Relaxed structures from a DFT study of these cases:
- solid Zn(hmds)2; molecular crystal, 4 formula units per primitive cell
- gaseous Zn(hmds)2; 4 formula units per primitive cell

They can include metastable forms, forms that only their symmetry keeps from distorting, and reference structures, such as a clean host or a free molecule. Many lattices were held, and may come from another functional.

The crystal (ZnSi4C12H36N2), relaxed in rev-vdW-DF2 with the lattice free:
{"group": "P2_1/c", "cell": {"a": 12.174, "b": 16.998, "c": 11.741, "beta": 116.14}, "sites": [["C", "4e", 0.1049, 0.1573, 0.7471], ["C", "4e", 0.1271, 0.1058, 0.4229], ["C", "4e", 0.1386, 0.7492, 0.1244], ["C", "4e", 0.1514, 0.5995, 0.4138], ["C", "4e", 0.1622, 0.5185, 0.6506], ["C", "4e", 0.1834, 0.5227, 0.1202], ["C", "4e", 0.1993, 0.2106, 0.1368], ["C", "4e", 0.2993, 0.6918, 0.8912], ["C", "4e", 0.3596, 0.2312, 0.9065], ["C", "4e", 0.361, 0.0121, 0.0624], ["C", "4e", 0.3753, 0.022, 0.5292], ["C", "4e", 0.4062, 0.6949, 0.2626], ["H", "4e", 0.0379, 0.1375, 0.6523], ["H", "4e", 0.054, 0.1309, 0.4429], ["H", "4e", 0.0594, 0.2024, 0.7792], ["H", "4e", 0.0727, 0.7022, 0.6041], ["H", "4e", 0.0849, 0.0604, 0.3492], ["H", "4e", 0.0865, 0.6447, 0.414], ["H", "4e", 0.0972, 0.5497, 0.356], ["H", "4e", 0.1024, 0.5617, 0.6661], ["H", "4e", 0.1029, 0.0279, 0.0878], ["H", "4e", 0.1041, 0.5035, 0.1349], ["H", "4e", 0.1096, 0.7015, 0.1688], ["H", "4e", 0.1269, 0.1067, 0.8122], ["H", "4e", 0.1323, 0.7273, 0.0333], ["H", "4e", 0.1412, 0.2268, 0.0372], ["H", "4e", 0.1474, 0.1688, 0.1663], ["H", "4e", 0.1519, 0.5696, 0.0477], ["H", "4e", 0.1611, 0.1528, 0.3821], ["H", "4e", 0.203, 0.6244, 0.3653], ["H", "4e", 0.2206, 0.0089, 0.2428], ["H", "4e", 0.2262, 0.6489, 0.8769], ["H", "4e", 0.2507, 0.5487, 0.2097], ["H", "4e", 0.2801, 0.1793, 0.1402], ["H", "4e", 0.2854, 0.7436, 0.94], ["H", "4e", 0.3062, 0.0606, 0.0013], ["H", "4e", 0.3189, 0.23, 0.4529], ["H", "4e", 0.3382, 0.5227, 0.9537], ["H", "4e", 0.3873, 0.6646, 0.9555], ["H", "4e", 0.39, 0.6484, 0.3191], ["H", "4e", 0.3937, 0.6688, 0.1716], ["H", "4e", 0.3974, 0.1796, 0.9683], ["H", "4e", 0.416, 0.069, 0.4951], ["H", "4e", 0.4166, 0.5123, 0.5176], ["H", "4e", 0.4238, 0.0382, 0.1544], ["H", "4e", 0.437, 0.2365, 0.4032], ["H", "4e", 0.4502, 0.5066, 0.1111], ["H", "4e", 0.497, 0.2125, 0.1846], ["N", "4e", 0.3192, 0.1305, 0.6904], ["N", "4e", 0.3474, 0.6415, 0.6724], ["Si", "4e", 0.2462, 0.1998, 0.7424], ["Si", "4e", 0.2521, 0.0614, 0.5695], ["Si", "4e", 0.2575, 0.5652, 0.5785], ["Si", "4e", 0.2985, 0.7195, 0.7352], ["Zn", "4e", 0.4863, 0.1338, 0.763]]}

A free molecule (12 C, 36 H, 2 N, 4 Si and 1 Zn atoms), relaxed in rev-vdW-DF2:
55
pbc="F F F"
H 2.041 -2.084 0.05
H 3.213 -2.558 -1.191
H 1.504 -2.348 -1.631
H 5.01 -0.166 -0.539
H 4.371 1.496 -0.568
H 3.863 0.373 0.714
H 4.05 -0.609 -3.435
H 3.378 1.032 -3.529
H 2.343 -0.371 -3.887
H -0.71 1.67 -3.504
H -0.127 3.33 -3.783
H 0.932 1.941 -4.126
H 2.027 4.548 -1.944
H 3.13 3.186 -2.232
H 2.688 3.632 -0.566
H -0.209 3.187 0.485
H -1.454 2.464 -0.569
H -0.844 4.093 -0.906
H 0.7 1.335 2.508
H 1.344 -0.277 2.916
H 0.597 0.735 4.173
H -3.501 0.52 3.019
H -2.425 1.238 4.242
H -2.383 1.824 2.56
H -1.318 -1.55 4.943
H -2.353 -2.336 3.733
H -0.593 -2.596 3.696
H -4.761 -2.39 0.438
H -4.156 -1.883 2.028
H -4.442 -0.667 0.761
H -2.456 -4.401 0.078
H -0.763 -3.863 0.226
H -1.797 -3.953 1.67
H -2.975 -2.276 -2.068
H -2.63 -0.556 -1.778
H -1.294 -1.72 -1.982
Zn 0 0 0
N 1.228 0.796 -1.087
N -1.227 -0.795 1.086
C 2.319 -1.94 -1.009
C 4.111 0.446 -0.358
C 3.15 -0.005 -3.233
C 0.171 2.329 -3.431
C 2.304 3.539 -1.594
C -0.544 3.09 -0.561
C 0.522 0.431 3.116
C -2.49 0.924 3.187
C -1.378 -1.846 3.883
C -4.078 -1.69 0.946
C -1.787 -3.696 0.599
C -2.298 -1.582 -1.544
Si 2.664 -0.13 -1.418
Si 0.817 2.385 -1.663
Si -1.163 -0.344 2.766
Si -2.318 -1.912 0.315

A free molecule (12 C, 36 H, 2 N, 4 Si and 1 Zn atoms), relaxed in rev-vdW-DF2:
55
pbc="F F F"
H -1.679 2.723 0.078
H -2.343 3.173 1.665
H -2.256 1.465 1.202
H 0.172 4.789 2.363
H 1.792 4.067 2.273
H 0.883 4.394 0.777
H -0.825 2.58 4.261
H 0.783 1.818 4.231
H -0.656 0.864 3.813
H 2.957 0.379 3.436
H 4.479 0.992 2.74
H 3.192 2.127 3.194
H 4.59 2.099 -0.131
H 3.318 3.278 0.267
H 3.111 2.187 -1.12
H 2.634 -1.535 0.971
H 4.171 -0.901 0.341
H 2.728 -0.879 -0.685
H -1.834 -1.049 2.054
H -0.775 -2.473 1.876
H -2.512 -2.678 2.201
H -4.153 -1.475 -1.547
H -4.624 -2.025 0.079
H -3.941 -0.396 -0.152
H -2.317 -4.014 -1.854
H -1.106 -4.371 -0.6
H -2.844 -4.517 -0.235
H -1.807 -1.264 -4.867
H -2.667 -2.18 -3.613
H -2.735 -0.402 -3.613
H 0.86 -2.654 -4.209
H 1.487 -2.655 -2.541
H 0.053 -3.621 -2.951
H 0.684 0.406 -4.207
H -0.18 1.285 -2.925
H 1.362 0.463 -2.572
Zn 0 0 0
N 0.942 1.17 1.033
N -0.942 -1.17 -1.033
C -1.721 2.429 1.14
C 0.787 4.053 1.82
C -0.191 1.859 3.719
C 3.386 1.134 2.758
C 3.499 2.252 -0.09
C 3.081 -0.739 0.352
C -1.777 -2.073 1.645
C -3.873 -1.445 -0.483
C -2.094 -3.92 -0.779
C -2.079 -1.267 -3.799
C 0.565 -2.666 -3.146
C 0.417 0.383 -3.137
Si 0.001 2.344 1.909
Si 2.671 0.977 1.022
Si -2.139 -2.126 -0.206
Si -0.533 -1.195 -2.725
